Relaxed structures: amorphous SiO2/HfO2 with an oxide layer of 75% Na and 25% Nb

Each slab has the added oxide between SiO2 below and HfO2 above. Learned potentials melted, quenched and relaxed it. DFT then relaxed only its middle, for up to 12 steps.

A slab (Hf24Na6Nb2O104Si24), relaxed in r2SCAN:
160
Lattice="10.5 0 0 0 10.5 0 0 0 29" pbc="T T F"
O 8.882 0.385 5.173
O 0.942 1.291 5.267
O 3.593 0.827 5.4
O 0.524 9.231 5.396
O 6.196 0.616 5.486
O 0.556 6.672 5.628
Si 10.387 0.167 5.753
O 2.601 3.229 5.909
Si 7.65 1.052 6.019
Si 2.325 1.642 6.009
O 7.774 2.646 5.966
O 9.667 4.363 6.125
O 2.803 8.039 6.132
Si 1.197 8.036 6.248
O 5.389 7.23 6.315
Si 4.857 0.524 6.384
O 7.023 5.058 6.389
Si 8.195 3.984 6.745
O 4.294 5.002 6.72
Si 0.125 5.529 6.694
Si 5.708 5.776 6.977
Si 4.173 8.086 6.993
Si 2.924 4.26 7.124
O 4.696 9.592 7.085
O 10.269 0.291 7.364
O 1.544 5.079 7.354
O 7.701 0.554 7.571
O 2.305 1.253 7.613
O 4.858 1.587 7.642
O 9.619 6.216 7.788
O 0.794 8.129 7.846
O 8.339 3.732 8.342
O 8.791 8.791 8.268
Si 8.999 10.402 8.274
Si 3.509 1.893 8.519
O 3.242 3.494 8.529
O 3.883 7.493 8.487
Si 9.894 7.629 8.524
O 5.988 5.991 8.565
Si 5.041 6.907 9.502
O 9.445 0.581 9.679
Na 1.971 7.032 9.887
O 5.697 8.283 9.941
O 3.694 1.44 10.047
Si 8.235 3.712 9.98
O 9.994 7.264 10.099
O 1.304 2.152 10.285
O 7.007 2.704 10.404
O 8.167 5.277 10.487
O 4.361 6.025 10.634
Si 10.325 1.554 10.69
O 9.543 3.019 10.668
O 6.741 10.453 10.892
Si 2.715 2.228 11.114
Si 8.794 6.663 11.177
Si 6.451 8.886 11.235
O 7.762 7.927 11.308
O 3.233 3.728 11.373
Si 6.826 1.48 11.494
Si 3.47 5.279 11.809
O 2.086 6.034 11.887
O 0.152 0.647 11.975
O 5.498 1.793 12.363
O 2.599 1.504 12.538
O 8.079 1.48 12.494
O 5.464 8.705 12.502
O 9.436 6.38 12.572
Na 0.347 4.651 12.659
Na 0.854 7.546 12.951
O 4.399 5.342 13.161
O 2.335 9.271 13.351
Nb 1.444 0.354 13.57
O 10.352 2.744 13.827
Si 5.251 1.736 13.973
Nb 9.027 1.578 14.191
Hf 4.46 8.886 14.173
O 4.582 0.319 14.361
O 4.323 2.997 14.375
O 10.088 10.492 14.374
Si 4.287 4.591 14.615
O 6.662 1.902 14.779
O 0.616 6.37 14.835
Na 8.949 6.852 14.802
O 2.753 4.839 15.143
O 2.058 0.827 15.261
O 5.991 8.534 15.315
O 3.126 7.476 15.363
Na 1.173 3.22 15.593
Si 1.99 6.236 15.556
O 5.37 5.143 15.671
O 8.802 1.938 15.969
Na 0.01 0.218 16.59
Hf 6.779 2.096 16.861
O 4.819 1.892 17.04
O 7.645 7.285 17.095
O 4.362 9.631 17.145
Hf 3.122 0.857 17.182
O 1.889 6.235 17.21
O 7.338 0.207 17.322
O 7.394 3.994 17.289
Hf 6.372 5.775 17.337
Hf 6.279 8.965 17.259
O 1.59 2.134 17.435
Hf 3.208 7.949 17.441
O 1.767 9.413 17.461
O 5.074 7.232 17.817
O 9.594 5.68 18.33
O 9.537 9.236 18.355
O 9.518 2.192 18.468
Hf 8.627 3.943 19.041
Hf 8.711 7.432 19.02
Hf 8.574 0.468 19.086
O 2.735 0.596 19.191
Hf 1.141 5.662 19.195
O 7.127 2.141 19.277
Hf 1.054 2.295 19.314
O 2.505 4.061 19.254
O 7.077 5.701 19.29
O 2.617 7.552 19.282
O 7.071 9.037 19.301
Hf 1 9.25 19.346
O 0.092 0.477 19.837
O 0.059 4.019 19.836
O 0.124 7.451 19.778
O 4.56 5.736 20.549
O 4.576 2.246 20.56
O 4.567 9.232 20.554
O 7.986 0.398 21.011
Hf 3.559 3.983 21.04
O 7.997 3.965 20.987
O 8.053 7.414 20.986
Hf 3.618 0.501 21.093
O 2.107 2.217 21.136
O 2.062 5.792 21.107
Hf 3.621 7.476 21.135
O 2.091 9.261 21.125
Hf 6.501 2.224 21.377
Hf 6.5 5.727 21.376
Hf 6.5 9.225 21.38
O 5.61 0.475 22.002
O 10.086 2.215 22.033
O 5.612 3.975 21.995
O 10.085 5.721 22.036
O 5.61 7.475 22.003
O 10.084 9.219 22.045
Hf 9.022 0.473 22.749
Hf 9.024 3.973 22.736
Hf 9.022 7.473 22.745
O 2.663 0.471 22.922
O 2.665 3.975 22.921
O 2.667 7.473 22.933
Hf 1.336 2.22 22.97
Hf 1.337 5.721 22.971
Hf 1.337 9.219 22.975
O 7.808 2.223 23.096
O 7.806 5.717 23.092
O 7.806 9.219 23.102
O 0.297 0.473 23.818
O 0.297 3.968 23.809
O 0.296 7.467 23.817

A slab (Hf24Na6Nb2O104Si24), relaxed in r2SCAN:
160
Lattice="10.5 0 0 0 10.5 0 0 0 28" pbc="T T F"
O 8.595 2.858 5.042
O 0.786 3.398 5.218
O 10.207 0.818 5.306
O 5.875 2.416 5.363
O 2.65 5.409 5.38
O 3.262 2.797 5.517
Si 10.053 2.413 5.644
O 3.583 8.041 5.59
O 1.741 9.798 5.582
O 4.184 0.282 5.802
Si 7.246 3.088 5.943
Si 2.167 3.931 5.921
Si 4.482 1.883 6.047
O 9.866 8.601 6
Si 0.245 10.005 6.116
O 7.181 4.684 6.226
O 5.073 6.066 6.154
Si 3.532 6.531 6.194
O 7.477 7.368 6.192
Si 3.209 9.513 6.178
Si 6.567 6.095 6.729
Si 8.673 8.107 7.024
O 10.048 2.59 7.254
O 7.49 2.323 7.352
O 4.572 2.184 7.637
O 2.063 4.099 7.556
O 2.935 6.519 7.715
O 0.291 10.341 7.707
O 3.147 9.309 7.78
O 8.343 9.506 7.819
Si 8.811 2.454 8.274
O 6.499 6.269 8.35
O 8.938 7.068 8.293
Si 2.335 5.307 8.627
Si 9.527 10.202 8.716
Na 5.481 4.477 9.109
O 4.808 0.103 9.156
O 9.006 1.147 9.204
Si 4.737 1.696 9.2
O 8.72 3.768 9.163
Si 7.699 6.839 9.332
Si 3.455 9.701 9.288
O 1.002 5.828 9.378
O 2.192 0.044 9.846
O 3.386 4.89 9.801
O 6.077 2.256 9.93
O 9.964 9.252 9.897
O 3.478 2.173 10.13
O 7.198 8.155 10.085
O 7.942 5.766 10.478
O 3.88 8.692 10.491
Si 8.683 4.342 10.673
Si 2.556 1.129 11.025
Si 0.685 5.83 10.988
O 10.143 4.611 11.241
O 5.217 4.152 11.293
O 10.466 7.217 11.436
Si 10.101 8.797 11.428
Si 6.196 2.915 11.479
Si 3.666 4.891 11.528
O 7.763 3.411 11.594
Si 7.149 8.594 11.658
O 6.043 9.779 11.722
O 2.027 5.635 11.828
Si 4.441 9.481 11.844
O 1.33 1.667 11.864
O 4.394 6.296 11.925
O 3.607 0.345 12.039
O 8.631 9.046 12.102
O 0.724 9.624 12.18
O 6.645 7.416 12.631
O 6.014 1.974 12.759
O 3.299 3.876 12.799
Si 5.122 7.071 13.106
O 4.251 8.508 13.126
Nb 0.47 0.701 13.468
O 9.25 1.425 13.564
Na 1.702 8.157 13.602
O 0.376 4.283 13.901
Hf 7.359 1.492 14.182
Nb 2.077 4.603 14.158
O 5.072 6.463 14.559
O 0.195 9.756 14.637
O 1.72 1.243 14.691
O 2.267 6.384 14.792
Na 3.927 1.857 14.939
O 6.616 0.02 15.158
Na 9.115 4.45 15.217
O 7.364 2.949 15.415
O 2.533 3.644 15.696
Hf 3.816 7.337 15.926
O 2.79 9.011 15.888
Hf 1.241 10.244 16.35
O 5.409 8.219 16.826
O 5.265 1.76 16.93
Na 1.053 6.656 16.881
O 0.019 1.502 16.964
O 0.162 4.625 17.001
O 7.966 5.222 17.015
O 5.478 4.99 17.12
O 0.268 8.723 17.143
Hf 6.389 10.163 17.145
Hf 1.354 3.035 17.302
Hf 6.723 3.326 17.322
O 2.513 0.998 17.535
O 3.172 6.464 17.579
O 7.791 8.72 17.589
O 7.72 1.013 17.726
Hf 6.78 6.789 17.664
O 2.921 3.441 18.506
Hf 4.128 1.625 18.576
Hf 9.402 5.018 18.585
Hf 4.17 5.051 18.636
Hf 9.375 1.542 18.663
O 8.206 3.319 18.683
Hf 9.535 8.383 18.671
Na 3.721 8.537 18.697
O 5.208 10.387 18.877
O 8.224 6.709 19.009
O 0.214 3.167 19.108
O 5.428 3.264 19.09
O 0.198 6.707 19.082
O 5.455 6.627 19.153
O 10.258 10.265 19.185
O 4.189 1.499 20.778
O 9.439 1.505 20.772
O 4.185 5.003 20.776
O 9.434 5.005 20.773
O 4.187 8.503 20.779
O 9.437 8.496 20.776
O 1.464 1.498 20.974
O 6.716 1.499 20.965
O 1.462 4.999 20.978
O 6.712 4.999 20.966
O 1.464 8.493 20.977
O 6.714 8.5 20.967
Hf 0.35 3.248 21.26
Hf 5.598 3.248 21.257
Hf 0.348 6.746 21.266
Hf 5.598 6.749 21.256
Hf 0.351 10.246 21.259
Hf 5.598 10.25 21.26
Hf 2.935 1.496 22.363
Hf 8.185 1.499 22.355
Hf 2.936 4.997 22.364
Hf 8.182 4.998 22.357
Hf 2.936 8.495 22.366
Hf 8.183 8.498 22.358
O 4.229 3.248 22.73
O 9.476 3.251 22.728
O 4.232 6.749 22.732
O 9.477 6.748 22.737
O 4.229 10.251 22.735
O 9.477 10.252 22.726
O 1.787 3.247 22.79
O 7.035 3.249 22.783
O 1.789 6.746 22.796
O 7.036 6.749 22.781
O 1.787 10.245 22.789
O 7.037 10.249 22.784

A slab (Hf24Na6Nb2O104Si24), relaxed in r2SCAN:
160
Lattice="10.5 0 0 0 10.5 0 0 0 28" pbc="T T F"
O 2.804 2.815 5.138
O 8.186 3.61 5.12
O 4.209 0.537 5.349
O 5.684 2.677 5.286
O 9.304 6.249 5.376
O 7.726 0.898 5.504
O 0.268 4.088 5.459
O 0.856 7.983 5.561
Si 4.201 2.12 5.711
Si 7.235 2.443 5.794
Si 9.264 4.665 5.793
O 8.827 8.846 5.803
O 6.186 9.282 5.782
O 3.549 8.567 5.869
Si 1.425 3.113 6.03
Si 9.853 7.605 6.112
Si 4.667 9.713 6.17
Si 7.643 9.903 6.195
O 0.707 1.694 6.424
Si 2.077 8.446 6.545
O 1.689 9.894 7.149
O 4.124 2.274 7.317
O 8.797 4.752 7.348
O 7.365 2.613 7.416
O 1.978 3.761 7.415
Si 0.971 0.713 7.707
O 10.065 7.369 7.739
O 2.145 7.383 7.777
O 4.688 10.034 7.759
O 7.71 10.076 7.806
Si 2.926 2.761 8.284
Si 7.881 3.848 8.334
O 10.11 0.345 8.47
O 1.993 1.491 8.714
Si 0.854 7.152 8.742
O 6.631 4.655 8.977
Si 8.677 10.382 9.087
Si 4.445 10.025 9.345
O 8.835 3.382 9.563
O 3.278 3.618 9.555
O 0.915 5.817 9.638
O 2.99 9.413 9.673
Na 0.587 3.669 9.766
O 0.848 8.419 9.766
O 4.484 1.083 9.88
O 8.949 9.095 10.001
O 8.079 1.007 10.099
O 5.474 9.255 10.363
Si 6.323 4.539 10.584
Si 8.936 2.254 10.797
O 6.202 2.899 10.842
O 10.461 1.85 10.961
O 4.847 5.095 10.985
Si 2.197 8.746 10.979
Na 1.994 1.146 11.054
Si 3.539 4.155 11.072
Si 10.043 8.673 11.138
Si 5.087 1.812 11.215
O 7.467 5.228 11.424
Si 0.971 5.987 11.362
O 10.182 7.104 11.453
O 2.238 4.81 11.627
O 2.181 7.22 11.572
O 0.913 9.595 11.719
O 3.855 2.71 11.85
Si 5.086 9.514 11.945
O 10.473 4.862 12.134
O 3.45 9.417 12.068
O 5.496 0.611 12.245
O 8.438 2.765 12.276
O 9.036 9.04 12.507
Na 9.886 0.787 12.922
Hf 8.665 4.836 12.968
O 5.819 8.549 12.993
O 9.389 6.58 13.828
Si 9.253 8.156 13.845
O 6.535 5.789 13.855
Na 2.223 9.265 13.882
Na 7.493 2.122 14.323
Nb 6.312 7.413 14.492
O 0.056 8.865 14.549
O 8.532 4.114 14.877
Na 0.732 6.052 14.962
O 8.022 8.313 14.958
O 9.268 0.612 15.244
O 2.433 7.634 15.241
Si 10.492 10.119 15.597
O 1.518 0.127 15.732
O 4.992 7.761 15.676
O 7.043 2.362 16.669
O 7.082 6.248 16.663
Hf 8.349 4.313 16.847
Nb 3.236 7.497 16.784
O 4.27 2.518 16.868
O 1.766 2.646 16.95
O 1.853 5.79 16.917
O 9.628 6.101 16.888
O 4.303 5.795 16.971
O 9.926 9.448 17.001
O 3.906 9.551 17.021
O 7.151 9.585 16.982
Hf 2.97 0.904 17.128
O 9.522 2.585 17.075
Hf 8.258 0.854 17.246
Hf 8.27 7.808 17.227
Hf 2.986 4.196 17.466
O 1.672 7.957 18.104
Hf 5.72 2.519 18.313
O 6.81 4.286 18.292
Hf 0.438 6.007 18.418
Hf 5.768 6.046 18.379
Hf 5.575 9.521 18.369
O 1.532 0.68 18.501
Hf 0.385 2.568 18.48
O 6.837 7.787 18.648
O 6.72 0.799 18.67
Hf 0.569 9.462 18.728
O 4.252 0.806 18.818
O 9.571 4.374 18.805
O 4.381 7.721 18.798
O 9.552 0.732 18.88
O 4.377 4.205 18.92
O 1.522 4.27 18.861
O 9.645 7.779 18.887
O 2.596 2.513 20.492
O 7.847 2.521 20.495
O 2.601 6.019 20.491
O 7.849 6.018 20.496
O 2.599 9.525 20.495
O 7.851 9.518 20.495
O 5.125 2.517 20.689
O 10.374 2.519 20.691
O 5.127 6.019 20.692
O 10.377 6.017 20.685
O 5.129 9.519 20.686
O 10.377 9.518 20.693
Hf 4.01 0.767 20.979
Hf 9.262 0.768 20.979
Hf 4.014 4.268 20.975
Hf 9.261 4.268 20.979
Hf 4.015 7.769 20.977
Hf 9.263 7.767 20.979
Hf 1.348 2.517 22.078
Hf 6.595 2.517 22.079
Hf 1.349 6.016 22.074
Hf 6.599 6.017 22.082
Hf 1.349 9.518 22.08
Hf 6.598 9.518 22.079
O 7.89 0.77 22.45
O 2.643 4.267 22.445
O 2.643 7.77 22.446
O 0.2 0.768 22.506
O 2.641 0.769 22.454
O 5.449 0.767 22.505
O 0.202 4.27 22.504
O 5.451 4.268 22.503
O 7.892 4.269 22.454
O 0.202 7.765 22.505
O 5.452 7.771 22.507
O 7.893 7.768 22.452

A slab (Hf24Na6Nb2O104Si24), relaxed in r2SCAN:
160
Lattice="10.5 0 0 0 10.5 0 0 0 29" pbc="T T F"
O 7.322 1.73 5.465
O 6.641 9.567 5.545
O 9.236 10.458 5.574
O 7.495 7.1 5.731
O 0.609 8.67 5.69
O 7.77 4.581 5.783
O 1.306 0.767 5.934
Si 7.697 0.242 6.017
O 10.034 6.24 5.997
O 4.83 7.526 6.133
O 2.22 6.694 6.191
Si 0.179 10.134 6.228
Si 6.352 8.117 6.277
O 3.028 2.708 6.404
Si 7.357 3.101 6.372
Si 8.454 5.959 6.373
O 4.219 4.967 6.493
Si 0.727 7.261 6.491
Si 3.73 6.478 6.757
O 5.844 3.1 6.989
Si 1.938 1.7 7.106
Si 4.263 3.494 7.16
O 8.655 2.882 7.3
O 7.672 0.173 7.652
O 0.671 2.4 7.907
O 6.643 8.289 7.86
O 0.143 10.117 7.859
O 8.443 6.073 8.006
O 0.541 7.594 8.091
O 2.887 0.908 8.192
O 3.634 6.554 8.355
Si 9.725 2.888 8.488
Si 7.491 9.409 8.661
O 3.903 3.24 8.752
Si 0.024 8.908 8.939
O 10.012 4.357 9.122
O 8.91 8.802 9.146
Si 8.665 5.259 9.326
O 5.088 0.852 9.38
Si 3.737 1.722 9.356
O 7.305 4.345 9.588
O 4.303 8.817 9.634
O 9.357 1.889 9.732
Si 3.882 7.266 9.775
O 6.755 9.629 10.095
Si 5.191 10 10.272
O 0.719 9.008 10.356
O 4.965 6.292 10.466
O 2.54 7.169 10.654
O 8.639 5.844 10.845
O 3.325 1.929 10.944
Na 2.837 4.553 10.913
Si 7.538 4.622 11.211
Si 9.083 1.952 11.331
Si 1.481 8.101 11.527
O 8.132 3.228 11.697
O 4.72 10.364 11.772
O 8.31 0.734 12.009
Si 5.246 6.208 12.09
O 0.497 6.911 12.07
O 6.473 5.135 12.243
Si 4.259 1.398 12.297
O 10.394 2.3 12.261
Na 7.626 9.037 12.251
O 5.641 2.199 12.389
O 5.674 7.626 12.627
O 2.038 9.065 12.617
O 3.983 5.389 12.709
O 10.05 4.721 13.262
Na 1.403 0.568 13.489
Si 0.331 6.133 13.486
Hf 7.126 1.562 13.59
Na 4.021 8.977 13.562
O 3.562 1.366 13.729
Si 10.002 3.151 13.664
O 8.524 2.826 14.227
O 1.673 5.763 14.236
O 7.167 10.267 14.299
O 9.891 7.119 14.388
Na 6.488 7.34 14.639
O 0.554 2.568 14.72
Hf 3.548 5.184 14.675
O 5.267 4.132 15.08
O 4.068 7.038 15.07
O 6.377 1.821 15.591
O 2.779 3.692 15.884
O 7.748 5.846 15.854
Hf 4.357 2.36 16.066
Nb 9.087 7.146 16.101
O 5.618 8.789 16.069
O 8.278 8.732 16.202
Si 4.233 8.012 16.354
Hf 6.808 10.313 16.383
Hf 7.024 4.003 16.45
O 3.12 9.159 16.497
Hf 1.075 2.511 16.655
O 2.746 1.388 16.887
O 8.716 3.18 16.992
O 10.304 6.935 17.433
O 0.106 0.801 17.46
O 5.263 3.412 17.507
O 5.105 0.585 17.565
O 4.359 7.037 17.618
O 0.531 3.683 18.089
Hf 3.215 10.251 18.206
O 7.543 10.463 18.228
O 7.287 4.773 18.375
Hf 9.114 3.756 18.89
O 2.07 8.606 18.902
Nb 0.161 0.426 19.279
O 1.948 0.843 19.336
Hf 6.182 0.741 19.422
Hf 5.752 3.896 19.42
O 2.047 6.117 19.446
Hf 0.45 7.218 19.357
Hf 3.642 7.283 19.407
O 7.25 2.444 19.509
Na 2.063 3.89 19.742
O 4.49 9.331 19.676
O 9.721 5.582 19.829
O 10.027 9.159 19.797
O 9.801 2.019 19.875
O 4.663 2.157 19.867
O 4.611 5.526 19.916
O 0.615 0.376 21.537
O 5.864 0.376 21.527
O 0.613 3.874 21.534
O 5.861 3.879 21.527
O 0.615 7.38 21.532
O 5.863 7.375 21.525
O 3.336 0.38 21.719
O 8.589 0.377 21.727
O 3.332 3.877 21.718
O 8.587 3.878 21.726
O 3.337 7.377 21.726
O 8.585 7.38 21.721
Hf 4.452 2.129 22.006
Hf 9.704 2.128 22.018
Hf 4.45 5.626 22.008
Hf 9.7 5.63 22.012
Hf 4.452 9.129 22.006
Hf 9.704 9.127 22.017
Hf 1.871 0.376 23.118
Hf 7.116 0.375 23.113
Hf 1.866 3.875 23.116
Hf 7.113 3.877 23.113
Hf 1.866 7.377 23.117
Hf 7.113 7.376 23.111
O 0.572 2.128 23.494
O 3.016 2.127 23.535
O 5.82 2.13 23.48
O 8.261 2.127 23.539
O 0.568 5.631 23.485
O 3.01 5.623 23.537
O 5.816 5.628 23.483
O 8.258 5.63 23.536
O 0.574 9.126 23.492
O 3.017 9.13 23.536
O 5.82 9.128 23.481
O 8.262 9.125 23.54

A slab (Hf24Na6Nb2O104Si24), relaxed in r2SCAN:
160
Lattice="10.5 0 0 0 10.5 0 0 0 29" pbc="T T F"
O 2.17 0.05 5.536
O 9.89 1.242 5.495
O 4.675 0.869 5.561
O 7.197 1.579 5.738
O 4.207 8.718 5.897
O 5.341 3.475 6.016
Si 0.76 0.581 6.188
Si 3.661 10.243 6.166
Si 5.706 1.906 6.281
O 4.379 6.017 6.275
O 2.787 3.875 6.377
Si 8.631 1.666 6.488
Si 4.265 4.461 6.73
Si 4.683 7.5 6.888
O 0.191 9.733 6.895
O 0.354 4.46 7.046
O 1.183 1.843 7.113
O 8.65 3.185 7.077
O 6.298 7.531 7.149
Si 1.56 3.396 7.325
O 8.454 5.859 7.452
O 8.646 0.603 7.731
Si 9.352 4.511 7.681
O 3.704 10.429 7.791
O 5.608 1.663 7.898
Si 7.62 7.162 8.036
O 8.622 8.437 8.033
Si 9.533 9.768 8.037
O 3.813 7.754 8.243
O 4.452 4.374 8.354
Si 4.726 0.668 8.821
O 2.054 3.38 8.87
O 9.582 4.357 9.277
O 10.4 9.583 9.381
Si 3.25 4.327 9.454
O 2.558 5.798 9.499
O 7.035 6.838 9.519
O 5.691 10.097 9.584
Si 3.243 7.247 9.652
O 3.789 1.325 9.985
O 10.389 6.885 10.005
O 2.104 8.263 10.203
Si 0.481 8.373 10.301
Si 10.05 5.355 10.508
O 4.524 7.126 10.617
Si 6.113 7.001 10.848
O 3.939 3.967 10.855
Si 5.827 9.92 11.208
O 1.659 0.447 11.435
O 7.61 3.14 11.43
Si 3.244 0.83 11.459
O 9.445 1.053 11.501
O 0.677 4.738 11.52
O 8.767 5.569 11.454
O 6.475 8.453 11.534
O 6.834 0.578 11.718
O 0.015 8.978 11.742
O 6.32 5.662 11.766
O 4.31 10.113 11.822
Si 8.008 1.645 12.027
Si 0.183 0.109 12.081
Si 7.584 4.665 12.062
O 3.378 1.992 12.569
O 2.838 5.7 12.647
Nb 3.605 3.891 12.751
Si 1.257 5.367 12.961
Na 9.197 7.862 13.385
O 0.1 0.147 13.648
O 8.01 1.869 13.639
O 7.867 4.51 13.646
O 0.499 6.555 13.593
O 4.967 4.015 13.832
O 1.745 4.008 13.939
Na 2.402 8.019 13.857
Si 8.406 3.217 14.486
O 9.988 3.268 14.649
O 6.899 8.553 14.943
O 4.426 0.204 15.042
Na 5.676 2.091 15.144
O 1.524 1.698 15.343
Si 0.989 3.217 15.279
O 4.149 7.874 15.31
O 9.584 8.632 15.485
Hf 0.072 10.313 15.628
Na 4.785 5.654 15.72
Nb 5.318 9.194 15.759
O 7.656 3.124 15.883
O 1.769 9.761 16.252
Hf 8.11 7.729 16.516
Hf 3.097 0.938 16.585
O 1.139 3.858 16.716
O 6.48 0.431 16.84
O 6.733 5.986 16.825
O 4.289 2.598 16.892
Na 2.614 7.906 17.029
O 9.388 6.126 17.088
O 9.543 0.475 17.224
O 6.294 8.402 17.426
Hf 7.832 1.665 17.582
Hf 8.063 4.629 17.631
O 4.137 9.914 17.576
O 9.361 3.092 17.945
O 4.098 6.547 18.035
O 2.264 1.608 18.256
O 6.639 3.199 18.271
O 8.752 8.387 18.278
O 1.444 6.781 18.524
Hf 0.827 3.067 18.658
Hf 5.813 10.072 18.747
Hf 4.574 3.044 18.821
Hf 5.991 6.642 18.756
O 2.709 4.048 19.017
Hf 9.979 6.694 19.053
O 7.675 0.431 19.175
O 7.857 5.797 19.192
Hf 9.527 10.116 19.248
Hf 2.914 5.932 19.467
O 5.064 1.263 19.61
Na 2.492 10.356 19.629
O 0.128 1.26 19.675
O 0.179 4.819 19.68
O 5.122 4.945 19.678
O 5.557 8.34 19.77
O 0.163 8.524 19.795
O 3.989 3.081 21.359
O 9.24 3.075 21.355
O 3.982 6.59 21.363
O 9.234 6.584 21.356
O 3.98 10.088 21.36
O 9.23 10.085 21.354
O 1.267 3.082 21.548
O 6.517 3.083 21.547
O 1.26 6.584 21.555
O 6.509 6.585 21.557
O 1.258 10.085 21.554
O 6.508 10.084 21.556
Hf 0.146 1.334 21.84
Hf 5.396 1.335 21.843
Hf 0.151 4.83 21.839
Hf 5.4 4.832 21.844
Hf 0.145 8.335 21.841
Hf 5.393 8.336 21.849
Hf 2.733 3.082 22.942
Hf 7.984 3.079 22.939
Hf 2.731 6.584 22.945
Hf 7.984 6.582 22.941
Hf 2.729 10.086 22.945
Hf 7.981 10.083 22.941
O 4.024 1.335 23.317
O 9.274 1.329 23.314
O 4.027 4.833 23.313
O 9.278 4.829 23.307
O 4.022 8.34 23.321
O 9.274 8.334 23.311
O 1.581 1.338 23.369
O 6.834 1.336 23.369
O 1.587 4.832 23.368
O 6.839 4.831 23.368
O 1.582 8.335 23.368
O 6.834 8.334 23.371

A slab (Hf24Na6Nb2O104Si24), relaxed in r2SCAN:
160
Lattice="10.5 0 0 0 10.5 0 0 0 28" pbc="T T F"
O 2.688 8.373 5.037
O 8.114 7.74 5.134
O 5.634 8.903 5.077
O 8.917 5.226 5.37
O 0.233 7.231 5.359
O 9.83 2.774 5.582
O 2.514 5.866 5.707
Si 4.132 8.754 5.739
O 7.098 3.295 5.786
Si 9.237 6.753 5.797
O 1.936 1.716 5.858
Si 1.753 7.309 5.885
Si 7.04 8.724 5.881
O 4.581 2.198 6.047
O 4.945 4.82 6.028
Si 8.638 3.799 6.083
O 7.721 10.191 6.1
O 3.812 10.216 6.347
Si 0.407 1.832 6.409
O 10.269 0.332 6.454
Si 5.612 3.394 6.451
Si 3.354 1.25 6.559
Si 3.883 5.871 6.602
O 4.424 7.41 6.627
Si 8.854 0.055 7.213
O 9.16 6.843 7.42
O 6.888 8.104 7.403
O 1.863 7.658 7.504
O 8.757 3.938 7.71
O 0.353 2.418 7.947
O 3.043 1.366 8.127
O 8.46 1.379 8.063
O 5.71 3.415 8.055
O 3.432 5.638 8.157
Si 8.254 7.881 8.275
O 9.001 9.326 8.257
Si 9.342 2.672 8.541
Si 2.546 6.866 8.782
Si 3.951 0.977 9.438
O 4.943 10.123 9.405
O 3.329 7.978 9.646
Si 5.601 3.684 9.675
O 1.364 6.175 9.666
O 8.023 7.59 9.829
O 4.851 2.164 10.061
O 7.202 3.724 10.127
O 9.457 2.74 10.153
O 4.826 4.797 10.414
Si 3.895 9.271 10.392
O 2.918 0.148 10.474
Na 7.203 0.747 10.478
Na 0.383 0.623 10.737
O 9.004 10.027 10.728
O 9.606 5.165 10.933
Si 8.58 3.885 11.003
Si 0.401 6.207 10.989
Si 8.873 8.491 10.971
O 10.316 7.708 11.075
O 4.416 8.769 11.828
Na 5.203 6.284 11.98
O 1.369 5.937 12.258
Na 4.274 2.375 12.382
O 8.061 8.234 12.366
O 8.149 3.586 12.52
O 6.752 1.362 12.585
O 0.823 1.302 12.761
O 2.279 3.566 12.893
Si 2.26 5.163 13.384
Si 4.136 9.283 13.41
O 4.567 0.333 13.511
Si 7.127 2.688 13.463
Si 1.111 2.653 13.607
O 3.805 5.523 13.601
O 5.755 3.539 13.749
O 2.575 9.102 13.714
Si 8.889 8.364 13.774
O 10.081 9.427 13.823
O 10.349 3.606 13.888
O 9.487 6.878 13.985
Hf 6.474 0.122 14.319
O 5.248 8.568 14.34
Hf 1.207 10.407 14.283
O 7.563 1.863 14.818
O 1.553 5.261 14.833
O 7.738 8.931 14.784
O 1.778 1.915 14.898
Nb 9.893 5.265 14.897
Hf 4.676 4.453 15.21
O 8.206 4.772 15.234
O 5.811 5.965 15.69
Hf 6.418 7.827 16.048
O 5.903 0.336 16.141
O 1.427 10.378 16.233
O 5.854 3.361 16.52
O 10.395 6.058 16.524
O 3.296 3.654 16.581
O 3.084 6.513 16.802
O 8.382 0.102 16.901
O 0.621 3.367 16.895
O 7.904 6.855 16.986
Na 1.994 8.444 17
Hf 1.758 1.706 17.058
O 8.351 3.157 17.115
Nb 7.193 1.569 17.183
Hf 7.189 4.901 17.156
Hf 1.744 5.09 17.221
O 5.423 8.179 17.606
O 0.102 8.475 18.043
O 0.296 1.353 18.376
Hf 4.484 3.32 18.392
O 5.559 5.131 18.366
Hf 9.486 6.88 18.43
Na 4.663 10.198 18.438
O 5.822 1.748 18.457
Hf 9.792 3.273 18.535
Hf 4.163 6.846 18.48
Hf 9.523 10.118 18.481
O 3.072 1.78 18.558
O 0.34 5.122 18.74
O 8.316 1.504 18.949
O 3.022 4.93 18.895
O 8.312 4.98 18.866
O 3.044 8.366 18.972
O 8.291 8.53 19.001
O 4.214 3.259 20.573
O 9.465 3.251 20.576
O 4.22 6.751 20.573
O 9.469 6.754 20.573
O 4.219 10.249 20.576
O 9.468 10.251 20.575
O 1.689 3.252 20.771
O 6.939 3.252 20.77
O 1.695 6.754 20.765
O 6.944 6.753 20.772
O 1.692 10.253 20.771
O 6.942 10.251 20.767
Hf 2.805 1.503 21.06
Hf 8.056 1.502 21.059
Hf 2.808 5.003 21.057
Hf 8.056 5.002 21.059
Hf 2.811 8.503 21.059
Hf 8.061 8.502 21.06
Hf 0.219 3.251 22.159
Hf 5.468 3.252 22.157
Hf 0.226 6.752 22.155
Hf 5.473 6.752 22.159
Hf 0.223 10.25 22.159
Hf 5.476 10.251 22.157
O 4.179 1.508 22.528
O 9.428 1.503 22.532
O 4.176 5.005 22.534
O 9.429 5.005 22.53
O 4.184 8.502 22.533
O 9.435 8.504 22.533
O 1.369 1.501 22.586
O 6.619 1.501 22.582
O 1.369 5.003 22.58
O 6.618 5.001 22.584
O 1.376 8.501 22.582
O 6.625 8.504 22.585
